Relaxed structures from a DFT study of these cases:
- Ge on Zn's site with added H near the interface of amorphous HfO2 on amorphous InGaZn4O7
- Ge on Zn's site near the interface of amorphous HfO2 on amorphous InGaZn4O7

They can include metastable forms and reference structures, such as a clean host or a free molecule. Learned potentials proposed many of the starting structures, and made any amorphous part.

A periodic cell (Ga11GeHf40In11O157Zn43, charge +2), relaxed in r2SCAN:
263
Lattice="11 0 0 0 11 0 0 0 26.5684" pbc="T T T"
O 4.387 8.605 0.119
O 2.954 6.463 0.634
O 10.942 7.123 0.554
In 1.524 2.502 0.85
O 6.768 8.97 0.915
O 9.715 9.503 0.868
Zn 0.168 10.783 1.048
Zn 7.34 7.115 1.128
O 6.18 5.551 1.317
Zn 5.907 1.801 1.444
Zn 2.865 8.366 1.438
O 1.312 4.465 1.47
O 1.864 9.96 1.501
O 5.186 10.982 1.524
In 7.986 10.515 1.583
O 10.889 1.574 2.012
Zn 4.425 6.011 1.959
Zn 3.34 0.047 2.151
Zn 10.166 7.934 2.183
O 7.822 1.45 2.294
O 2.659 1.854 2.479
Zn 5.546 9.147 2.526
O 5.427 3.242 2.607
O 8.924 4.131 2.678
Zn 6.951 4.371 2.692
Ga 9.326 2.366 2.756
O 8.429 7.256 2.796
O 4.243 7.8 2.857
Zn 1.481 5.161 3.222
O 3.462 5.419 3.608
O 0.127 6.495 3.647
O 7.064 9.957 3.583
Zn 1.008 1.832 3.712
In 3.753 3.216 3.748
O 10.281 9.17 3.9
O 4.023 10.564 3.994
In 9.067 5.708 4.131
Zn 5.809 0.242 4.386
O 1.734 3.516 4.446
O 9.983 1.878 4.503
Zn 8.219 8.68 4.461
O 7.115 4.873 4.627
Ga 3.651 7.052 4.582
O 2.215 8.345 4.597
Ga 0.425 7.948 4.749
Zn 10.161 10.942 4.683
O 1.304 0.302 5.098
O 5.035 2.059 5.053
Ga 2.771 10.032 5.159
Zn 6.378 3.359 5.463
O 8.284 7.188 5.693
O 5.07 7.382 5.704
Zn 1.071 4.675 5.922
O 10.07 4.958 5.887
Zn 9.589 3.059 6.092
Zn 6.544 6.145 6.074
O 8.917 10.392 6.074
O 2.402 6.063 6.278
O 6.037 10.845 6.388
Ga 1.202 1.355 6.645
O 0.093 7.911 6.552
O 7.796 2.416 6.734
Zn 5.398 8.98 6.743
Zn 4.689 1.287 6.781
Ga 7.722 0.496 6.92
O 0.477 2.998 6.949
O 5.409 4.519 6.909
O 3.369 9.532 6.867
In 9.499 6.552 7.34
Zn 10.229 9.561 7.298
O 2.865 1.153 7.436
Zn 3.746 5.286 7.479
Zn 1.999 7.616 7.513
O 0.112 0.299 7.705
O 7.706 5.482 8.034
In 6.665 3.609 8.393
O 6.377 8.316 8.363
Ga 2.7 10.446 8.444
O 5.259 2.021 8.517
O 7.734 0.258 8.736
Zn 0.649 3.902 8.734
O 9.419 8.4 8.712
O 1.481 9.07 8.738
O 10.795 5.659 8.807
O 3.519 6.876 8.825
O 2.617 4.144 8.918
Zn 3.337 2.355 9.206
Ga 0.264 0.917 9.438
Zn 4.648 8.328 9.446
Zn 5.811 0.515 9.571
In 6.769 6.422 9.626
O 4.24 10.237 9.575
O 10.692 2.586 9.821
In 7.726 9.326 9.779
O 2.063 0.726 9.859
O 5.342 4.922 10.142
In 10.95 8.937 10.171
Zn 8.306 1.323 10.447
O 7.389 3.091 10.41
In 3.286 5.537 10.442
O 10.128 10.882 10.407
Ga 10.365 5.935 10.548
O 8.502 6.101 10.898
O 6.036 7.933 10.873
O 4.063 2.091 11.057
O 0.674 7.194 11.142
O 6.946 10.961 11.084
Zn 5.573 3.333 11.355
O 8.974 8.819 11.47
In 3.427 10.974 11.483
Zn 8.46 4.233 11.611
O 10.493 4.506 11.714
O 1.572 9.64 11.655
Zn 10.728 2.534 11.775
O 3.478 7.298 11.913
O 2.414 4.61 12.133
Zn 9.429 10.555 12.261
O 9.079 1.524 12.37
Zn 2.699 2.599 12.392
Ge 1.917 8.046 12.387
Zn 8.278 7.365 12.53
Ga 5.165 7.976 12.578
O 4.834 9.781 12.565
O 0.99 1.703 12.96
Zn 6.505 10.786 12.961
Zn 0.654 5.199 13.113
O 5.146 3.92 13.215
O 6.518 6.976 13.389
O 3.687 0.861 13.453
O 8.198 4.048 13.521
O 1.31 6.96 13.685
Zn 1.078 10.753 13.661
Zn 3.489 4.862 13.789
O 6.585 1.582 13.874
Zn 6.504 5.043 13.926
O 9.493 6.578 13.866
O 10.263 9.887 13.899
Ga 8.33 2.237 13.974
O 2.324 9.172 13.975
O 7.267 9.545 14.279
O 2.836 3.057 14.407
Zn 10.615 8.002 14.438
Zn 4.137 10.18 14.51
O 10.938 4.123 14.617
Hf 4.783 2.173 14.684
O 4.598 8.169 14.707
Hf 1.027 2.451 15.029
O 9.566 1.543 15.239
Hf 9.264 5.14 15.286
O 3.02 5.721 15.429
Hf 2.613 7.683 15.391
Hf 8.834 10.267 15.427
O 1.304 0.49 15.499
Hf 6.574 7.815 15.524
O 7.255 5.838 15.582
O 4.757 0.604 15.987
O 4.965 3.721 16.046
O 8.121 3.634 16.138
O 0.704 7.993 16.106
O 8.56 8.301 16.093
O 7.564 0.484 16.443
O 1.739 3.208 16.782
O 10.273 9.967 16.783
O 2.978 8.97 16.944
O 9.794 5.981 17.006
O 5.388 6.609 16.971
O 5.955 9.097 17.023
Hf 1.323 10.276 17.129
Hf 3.282 4.612 17.158
Hf 8.7 2.036 17.289
Hf 6.565 4.714 17.335
Hf 10.177 7.926 17.533
Hf 5.857 0.067 17.621
O 10.175 3.505 18.064
O 1.925 0.765 18.202
O 2.939 6.353 18.215
Hf 4.486 7.946 18.151
O 10.204 1.019 18.312
O 7.234 2.945 18.339
O 4.837 4.348 18.471
Hf 0.842 2.376 18.578
O 7.657 5.832 18.664
O 0.504 9.215 18.759
O 7.542 0.397 18.903
O 8.798 8.661 18.905
O 4.675 9.933 18.919
O 2.278 3.915 19.131
O 0.123 6.626 19.123
O 5.114 1.54 19.178
Hf 9.513 5.117 19.168
Hf 9.327 10.614 19.597
O 5.59 7.46 19.796
Hf 4.185 3.312 20.082
Hf 1.736 5.716 20.092
Hf 7.177 2.047 20.313
Hf 7.636 7.727 20.28
O 8.602 3.676 20.412
Hf 4.367 0.057 20.529
O 0.58 2.099 20.56
O 2.691 7.576 20.629
Hf 1.157 8.948 20.606
O 2.404 10.474 20.637
O 8.941 1.161 20.834
O 10.886 4.699 20.769
O 8.916 6.423 20.924
O 3.344 1.78 21.146
O 5.875 3.474 21.101
O 10.827 10.441 21.073
O 3.483 4.977 21.196
O 8.305 9.552 21.242
O 6.161 0.559 21.408
Hf 9.93 2.78 21.624
Hf 4.665 7.412 21.676
O 4.702 9.485 21.839
Hf 1.587 0.902 21.895
O 6.686 8.01 22.146
O 10.921 7.973 22.058
O 1.359 5.917 22.315
Hf 10.144 5.923 22.48
O 5.709 5.91 22.61
O 7.826 2.575 22.671
Hf 6.569 10.061 22.705
O 1.664 3.134 22.92
O 1.559 9.672 22.948
Hf 9.886 9.907 22.889
O 10.818 1.164 23.009
Hf 6.501 4.107 22.989
Hf 2.858 4.607 23.135
O 10.257 3.974 23.249
O 8.229 5.516 23.435
O 3.548 7.336 23.356
Hf 1.5 7.664 23.498
O 8.264 10.925 23.535
O 4.576 3.499 23.625
O 2.485 0.918 23.747
O 8.811 8.307 23.786
Hf 7.084 7.114 24.104
O 5.705 0.621 24.224
O 10.903 6.726 24.484
O 6.034 8.92 24.486
Hf 0.446 2.497 24.556
Hf 7.715 1.52 24.667
O 2.394 5.704 24.811
O 10.771 9.694 24.753
Hf 4.068 1.884 24.867
Zn 9.083 4.19 24.94
O 7.149 3.596 24.976
Hf 1.846 10.432 24.977
O 9.493 2.114 25.16
O 5.584 6.115 25.233
O 2.13 8.425 25.287
O 2.356 2.938 25.537
Hf 3.895 7.158 25.459
Hf 9.825 8.117 25.664
O 3.646 0.041 25.81
O 10.925 4.139 25.768
O 8.167 7.013 25.909
O 0.824 0.887 26.027
Hf 5.543 10.184 26.082
O 7.275 0.381 26.306
Zn 5.893 4.412 26.286
O 5.091 2.616 26.4
Hf 1.077 5.647 26.424

A periodic cell (Ga11GeHf40In11O157Zn43, charge +2), relaxed in HSE06:
263
Lattice="11 0 0 0 11 0 0 0 26.5684" pbc="T T T"
O 4.402 8.614 0.072
O 2.952 6.48 0.607
O 10.957 7.125 0.552
In 1.517 2.533 0.825
O 6.781 8.978 0.893
O 9.72 9.508 0.898
Zn 0.156 10.813 1.03
Zn 7.333 7.109 1.096
O 6.161 5.55 1.309
Zn 2.848 8.393 1.335
Zn 5.897 1.801 1.423
O 1.324 4.489 1.443
O 1.861 9.986 1.461
O 5.165 10.985 1.506
In 7.986 10.524 1.553
Zn 4.401 6.023 1.922
O 10.887 1.606 1.996
Zn 3.321 0.07 2.154
Zn 10.171 7.929 2.182
O 7.826 1.444 2.268
O 2.637 1.88 2.462
Zn 5.546 9.186 2.464
O 5.41 3.223 2.618
Ga 9.315 2.372 2.722
O 8.898 4.131 2.667
Zn 6.92 4.37 2.68
O 8.428 7.237 2.781
O 4.236 7.845 2.785
Zn 1.477 5.182 3.198
O 3.454 5.466 3.609
O 7.048 9.964 3.57
Zn 0.991 1.853 3.703
In 3.732 3.227 3.73
O 0.108 6.492 3.677
O 10.259 9.158 3.938
O 3.975 10.57 4.014
In 9.046 5.688 4.111
Zn 5.767 0.214 4.408
O 1.727 3.538 4.424
Zn 8.188 8.626 4.365
O 9.961 1.886 4.468
Ga 3.684 7.147 4.465
O 7.089 4.872 4.608
O 2.197 8.34 4.622
Zn 10.113 10.952 4.661
Ga 0.407 7.935 4.785
O 1.279 0.315 5.108
O 4.984 2.084 5.064
Ga 2.728 10.038 5.183
Zn 6.338 3.374 5.476
O 8.247 7.183 5.671
O 5.025 7.423 5.673
Zn 1.006 4.634 5.911
O 10.009 4.937 5.873
Zn 6.492 6.168 6.003
Zn 9.54 3.033 6.067
O 8.901 10.509 6.102
O 2.253 6.007 6.404
O 5.993 10.856 6.408
O 0.04 7.933 6.583
Ga 1.181 1.317 6.673
Zn 4.64 1.304 6.785
O 7.746 2.438 6.751
Zn 5.319 8.988 6.79
O 0.413 2.94 6.942
O 5.407 4.569 6.91
O 3.303 9.563 6.902
Ga 7.657 0.533 6.95
In 9.447 6.533 7.303
Zn 10.118 9.569 7.266
Zn 3.716 5.301 7.44
O 2.835 1.159 7.486
Zn 1.903 7.537 7.619
O 0.214 0.188 7.778
O 7.711 5.488 8.086
In 6.63 3.652 8.407
O 6.301 8.32 8.398
O 5.258 2.043 8.512
Ga 2.65 10.423 8.498
Zn 0.649 3.898 8.696
O 9.311 8.407 8.684
O 7.703 0.257 8.76
O 10.774 5.663 8.762
O 3.523 6.838 8.84
O 2.602 4.109 8.93
O 1.524 8.983 8.925
Zn 3.329 2.331 9.21
Ga 0.286 0.924 9.472
Zn 4.581 8.317 9.532
Zn 5.763 0.525 9.572
In 6.749 6.459 9.625
O 4.213 10.242 9.617
O 10.729 2.595 9.825
In 7.625 9.338 9.812
O 2.062 0.695 9.922
O 5.375 4.92 10.113
In 10.797 8.939 10.096
O 7.382 3.121 10.411
In 3.334 5.456 10.409
O 10.165 10.886 10.435
Zn 8.251 1.345 10.452
Ga 10.307 5.894 10.48
O 8.487 6.123 10.893
O 6.058 7.967 10.907
O 4.05 2.139 11.063
O 0.606 7.225 11.064
O 6.905 10.983 11.099
Zn 5.586 3.343 11.373
O 8.955 8.846 11.439
In 3.418 0.023 11.538
Zn 8.444 4.259 11.623
O 10.496 4.557 11.713
O 3.53 7.34 11.719
Zn 10.747 2.588 11.782
O 1.716 9.657 11.975
Ge 1.917 7.939 12.081
O 2.4 4.737 12.16
O 9.075 1.583 12.316
Zn 9.428 10.591 12.251
Zn 2.724 2.696 12.416
Zn 8.308 7.383 12.54
Ga 5.159 8.029 12.621
O 4.777 9.823 12.624
O 1.013 1.827 12.997
Zn 6.449 10.819 12.98
Zn 0.534 5.413 13.15
O 5.157 4 13.196
O 6.542 7.03 13.4
O 3.691 0.957 13.465
O 8.204 4.099 13.536
O 1.465 7.231 13.614
O 6.556 1.631 13.826
Zn 3.515 4.967 13.798
O 9.634 6.632 13.819
Zn 1.021 10.928 13.834
Ga 8.29 2.274 13.902
O 10.238 9.973 13.88
Zn 6.512 5.088 13.953
O 7.252 9.59 14.284
O 2.927 3.161 14.419
Zn 10.684 8.133 14.422
O 4.516 8.161 14.604
Zn 4.064 10.285 14.599
Hf 4.81 2.229 14.707
O 10.934 4.278 14.65
O 2.176 9.724 14.916
Hf 1.11 2.694 15.037
O 9.354 1.526 15.204
Hf 9.256 5.256 15.343
Hf 8.803 10.294 15.439
O 3.025 5.763 15.467
Hf 2.609 7.738 15.476
Hf 6.554 7.854 15.527
O 7.266 5.894 15.591
O 0.992 0.868 15.668
O 4.776 0.673 16.014
O 5.048 3.779 16.043
O 0.668 7.724 16.08
O 8.525 8.306 16.096
O 8.178 3.735 16.186
O 7.582 0.429 16.571
O 10.376 9.878 16.613
O 1.808 3.329 16.82
O 5.376 6.595 16.973
O 5.888 9.109 16.986
Hf 1.386 10.304 16.954
O 9.774 5.98 17.107
Hf 8.747 2.077 17.238
Hf 3.35 4.659 17.19
O 2.961 8.794 17.159
Hf 6.594 4.709 17.369
Hf 10.22 7.942 17.533
Hf 5.858 0.081 17.679
O 1.987 0.736 18.136
O 10.22 3.476 18.058
Hf 4.52 7.928 18.198
O 10.171 0.969 18.271
O 7.241 2.871 18.311
O 2.988 6.288 18.345
Hf 0.889 2.317 18.535
O 4.886 4.3 18.498
O 0.549 9.249 18.63
O 7.668 5.809 18.712
O 8.833 8.661 18.915
O 7.47 0.303 19.025
O 4.736 9.901 18.964
O 5.099 1.513 19.203
O 2.31 3.852 19.177
Hf 9.547 5.11 19.183
O 0.187 6.692 19.188
Hf 9.306 10.625 19.606
O 5.643 7.434 19.835
Hf 4.182 3.264 20.096
Hf 1.788 5.685 20.11
Hf 7.189 2.021 20.326
Hf 7.677 7.71 20.293
O 8.634 3.644 20.379
O 0.6 2.035 20.515
Hf 1.135 8.885 20.474
Hf 4.378 0.016 20.563
O 2.417 10.393 20.64
O 2.704 7.563 20.684
O 8.961 1.153 20.845
O 10.916 4.675 20.756
O 8.956 6.399 20.925
O 10.849 10.382 21.035
O 5.888 3.45 21.103
O 3.347 1.722 21.167
O 3.506 4.948 21.219
O 8.333 9.532 21.269
O 6.158 0.554 21.446
Hf 9.979 2.767 21.59
Hf 4.7 7.398 21.689
Hf 1.586 0.83 21.878
O 4.741 9.458 21.862
O 10.959 7.957 22.033
O 6.725 7.986 22.153
O 1.379 5.895 22.326
Hf 10.18 5.911 22.481
O 5.731 5.902 22.64
O 7.839 2.563 22.662
Hf 6.619 10.04 22.697
O 1.658 3.122 22.89
Hf 9.934 9.879 22.88
O 10.823 1.149 22.972
Hf 6.512 4.088 22.978
O 1.504 9.71 22.988
Hf 2.861 4.573 23.139
O 10.274 3.959 23.223
O 8.258 5.501 23.438
O 3.576 7.364 23.363
Hf 1.538 7.676 23.454
O 8.299 10.898 23.54
O 4.587 3.481 23.615
O 2.45 0.926 23.759
O 8.864 8.277 23.776
Hf 7.12 7.101 24.101
O 5.726 0.617 24.236
Hf 0.466 2.48 24.524
O 10.953 6.736 24.478
O 6.091 8.922 24.477
Hf 7.74 1.507 24.636
O 2.433 5.699 24.799
O 10.755 9.722 24.793
Hf 4.069 1.872 24.857
Zn 9.099 4.164 24.913
O 7.152 3.575 24.959
Hf 1.837 10.432 24.992
O 9.51 2.117 25.139
O 5.609 6.129 25.242
O 2.127 8.417 25.268
Hf 3.913 7.155 25.431
O 2.368 2.946 25.514
O 10.956 4.133 25.741
Hf 9.855 8.116 25.655
O 3.659 0.035 25.78
O 8.197 7.016 25.907
O 0.833 0.912 26.031
Hf 5.561 10.193 26.047
O 7.282 0.393 26.297
Zn 5.893 4.407 26.257
O 5.072 2.624 26.394
Hf 1.086 5.657 26.38

A periodic cell (Ga11GeHf40In11O157Zn43, charge +2), relaxed in HSE06:
263
Lattice="11 0 0 0 11 0 0 0 26.5684" pbc="T T T"
O 4.401 8.615 0.067
O 10.948 7.132 0.55
O 2.959 6.476 0.599
In 1.529 2.525 0.843
O 6.778 8.981 0.891
O 9.72 9.513 0.878
Zn 0.172 10.805 1.034
Zn 7.342 7.117 1.114
O 6.172 5.556 1.308
Zn 5.904 1.812 1.431
Zn 2.864 8.393 1.352
O 1.331 4.487 1.451
O 1.869 9.982 1.483
O 5.181 10.993 1.493
In 7.987 10.524 1.554
Zn 4.409 6.02 1.928
O 10.9 1.603 1.996
Zn 3.337 0.074 2.146
Zn 10.176 7.933 2.192
O 7.838 1.45 2.257
O 2.656 1.88 2.468
Zn 5.556 9.191 2.487
O 5.412 3.24 2.61
Ga 9.327 2.37 2.737
O 8.91 4.13 2.688
Zn 6.932 4.378 2.694
O 8.437 7.244 2.793
O 4.249 7.839 2.789
Zn 1.489 5.175 3.213
O 3.468 5.465 3.615
O 7.075 9.965 3.564
Zn 1.007 1.85 3.709
In 3.749 3.229 3.746
O 0.126 6.492 3.666
O 10.296 9.157 3.921
O 4.019 10.558 3.978
In 9.055 5.698 4.133
Zn 5.8 0.229 4.401
O 1.742 3.535 4.43
Zn 8.221 8.652 4.417
O 9.981 1.874 4.477
Ga 3.712 7.14 4.483
O 7.096 4.869 4.621
O 2.229 8.338 4.648
Zn 10.161 10.939 4.687
Ga 0.434 7.93 4.775
O 1.317 0.32 5.104
O 5.005 2.08 5.065
Ga 2.776 10.048 5.165
Zn 6.359 3.368 5.495
O 8.264 7.178 5.692
O 5.067 7.422 5.67
Zn 1.028 4.635 5.931
O 10.03 4.942 5.882
Zn 6.514 6.154 6.038
Zn 9.572 3.038 6.079
O 8.933 10.434 6.095
O 2.301 5.984 6.419
O 6.054 10.862 6.382
O 0.048 7.891 6.56
Ga 1.203 1.34 6.668
O 7.784 2.421 6.747
Zn 4.672 1.275 6.787
Zn 5.393 8.994 6.772
Ga 7.719 0.51 6.936
O 5.422 4.551 6.938
O 3.429 9.646 6.86
O 0.442 2.965 6.956
In 9.472 6.53 7.338
Zn 10.2 9.547 7.304
O 2.855 1.187 7.473
Zn 3.726 5.257 7.51
Zn 1.885 7.478 7.623
O 0.166 0.247 7.732
O 7.722 5.469 8.092
In 6.664 3.615 8.411
O 6.369 8.315 8.392
Ga 2.698 10.43 8.45
O 5.278 2.021 8.517
O 7.736 0.242 8.744
Zn 0.648 3.896 8.742
O 9.418 8.39 8.729
O 1.507 9.024 8.749
O 10.795 5.665 8.807
O 3.524 6.846 8.882
O 2.613 4.118 8.973
Zn 3.346 2.333 9.217
Ga 0.281 0.895 9.453
Zn 4.639 8.314 9.479
Zn 5.808 0.497 9.563
O 4.239 10.226 9.589
In 6.766 6.413 9.65
O 10.716 2.56 9.828
In 7.731 9.317 9.785
O 2.071 0.685 9.879
O 5.355 4.908 10.163
In 10.96 8.929 10.165
O 7.392 3.084 10.416
O 10.149 10.857 10.416
Zn 8.293 1.313 10.457
In 3.309 5.503 10.47
Ga 10.356 5.939 10.545
O 8.502 6.094 10.91
O 6.027 7.904 10.893
O 4.07 2.065 11.065
O 6.947 10.944 11.082
O 0.652 7.2 11.154
Zn 5.576 3.31 11.365
O 8.959 8.811 11.467
In 3.43 10.957 11.49
Zn 8.47 4.228 11.612
O 10.499 4.502 11.7
O 1.583 9.621 11.661
Zn 10.732 2.525 11.78
O 3.471 7.283 11.94
O 2.424 4.601 12.151
Zn 9.432 10.535 12.259
O 9.082 1.514 12.368
Zn 2.715 2.589 12.407
Ge 1.915 8.037 12.389
Zn 8.276 7.358 12.536
Ga 5.156 7.968 12.594
O 4.828 9.77 12.572
O 0.998 1.705 12.971
Zn 6.495 10.78 12.961
Zn 0.648 5.197 13.11
O 5.154 3.912 13.227
O 6.512 6.979 13.406
O 3.701 0.86 13.452
O 8.202 4.037 13.526
O 1.304 6.965 13.684
Zn 1.071 10.746 13.677
Zn 3.496 4.85 13.805
O 6.588 1.575 13.876
Zn 6.516 5.041 13.934
O 9.492 6.572 13.876
O 10.254 9.888 13.909
Ga 8.329 2.226 13.964
O 2.32 9.168 13.979
O 7.272 9.553 14.292
O 2.849 3.045 14.425
Zn 10.608 8.001 14.446
Zn 4.128 10.177 14.518
O 10.94 4.116 14.619
Hf 4.792 2.171 14.69
O 4.595 8.164 14.715
Hf 1.037 2.452 15.029
O 9.541 1.542 15.244
Hf 9.264 5.136 15.292
O 3.014 5.723 15.437
Hf 2.608 7.681 15.387
Hf 8.834 10.269 15.445
O 1.295 0.495 15.506
Hf 6.579 7.819 15.526
O 7.261 5.842 15.59
O 4.761 0.606 15.991
O 4.969 3.725 16.051
O 0.705 7.999 16.109
O 8.568 8.306 16.098
O 8.114 3.647 16.151
O 7.565 0.482 16.463
O 1.735 3.207 16.785
O 10.278 9.965 16.799
O 2.981 8.964 16.937
O 9.796 5.984 17.005
O 5.397 6.613 16.973
O 5.955 9.099 17.026
Hf 1.321 10.268 17.13
Hf 3.28 4.609 17.159
Hf 8.695 2.048 17.289
Hf 6.564 4.723 17.339
Hf 10.185 7.924 17.539
Hf 5.855 0.068 17.625
O 10.173 3.506 18.056
Hf 4.492 7.954 18.142
O 1.906 0.762 18.2
O 2.942 6.349 18.222
O 10.186 1.028 18.318
O 7.23 2.949 18.341
O 4.835 4.35 18.467
Hf 0.834 2.375 18.574
O 7.662 5.844 18.672
O 0.533 9.193 18.755
O 7.528 0.399 18.916
O 8.811 8.664 18.91
O 4.67 9.937 18.917
O 2.28 3.914 19.12
O 0.123 6.613 19.115
O 5.109 1.541 19.178
Hf 9.514 5.115 19.167
Hf 9.311 10.623 19.601
O 5.592 7.47 19.792
Hf 4.183 3.315 20.075
Hf 1.743 5.723 20.076
Hf 7.174 2.053 20.314
Hf 7.641 7.717 20.265
O 8.606 3.674 20.406
Hf 4.37 0.064 20.528
O 0.575 2.105 20.556
O 2.687 7.577 20.633
Hf 1.165 8.963 20.612
O 2.41 10.485 20.654
O 8.935 1.165 20.837
O 10.885 4.701 20.763
O 8.926 6.423 20.914
O 3.347 1.786 21.138
O 5.872 3.48 21.095
O 10.819 10.439 21.063
O 3.468 4.964 21.188
O 8.299 9.554 21.238
O 6.157 0.567 21.407
Hf 9.925 2.779 21.62
Hf 4.674 7.426 21.669
O 4.722 9.488 21.827
Hf 1.589 0.923 21.891
O 6.697 8.004 22.131
O 10.928 7.971 22.053
O 1.358 5.917 22.308
Hf 10.152 5.921 22.463
O 5.703 5.918 22.602
O 7.82 2.583 22.661
Hf 6.593 10.056 22.679
O 1.659 3.123 22.916
O 1.537 9.675 22.944
Hf 9.9 9.908 22.89
O 10.824 1.167 23.005
Hf 6.496 4.118 22.977
Hf 2.847 4.6 23.12
O 10.257 3.979 23.239
O 3.548 7.356 23.343
O 8.23 5.524 23.419
Hf 1.5 7.661 23.491
O 8.274 10.929 23.523
O 4.569 3.51 23.617
O 2.495 0.915 23.734
O 8.823 8.319 23.786
Hf 7.1 7.124 24.095
O 5.713 0.638 24.223
O 10.91 6.734 24.483
O 6.058 8.935 24.457
Hf 7.715 1.525 24.644
Hf 0.44 2.501 24.555
O 2.396 5.716 24.787
O 10.774 9.702 24.759
Hf 4.068 1.891 24.859
Zn 9.083 4.192 24.924
O 7.147 3.6 24.954
Hf 1.85 10.441 24.964
O 9.489 2.131 25.149
O 5.596 6.13 25.218
O 2.131 8.431 25.273
Hf 3.903 7.162 25.425
O 2.355 2.942 25.531
Hf 9.833 8.126 25.663
O 3.653 0.048 25.786
O 10.932 4.147 25.761
O 8.18 7.018 25.899
O 0.831 0.901 26.013
Hf 5.555 10.198 26.053
O 7.285 0.384 26.283
Zn 5.897 4.422 26.266
O 5.089 2.629 26.388
Hf 1.079 5.658 26.402
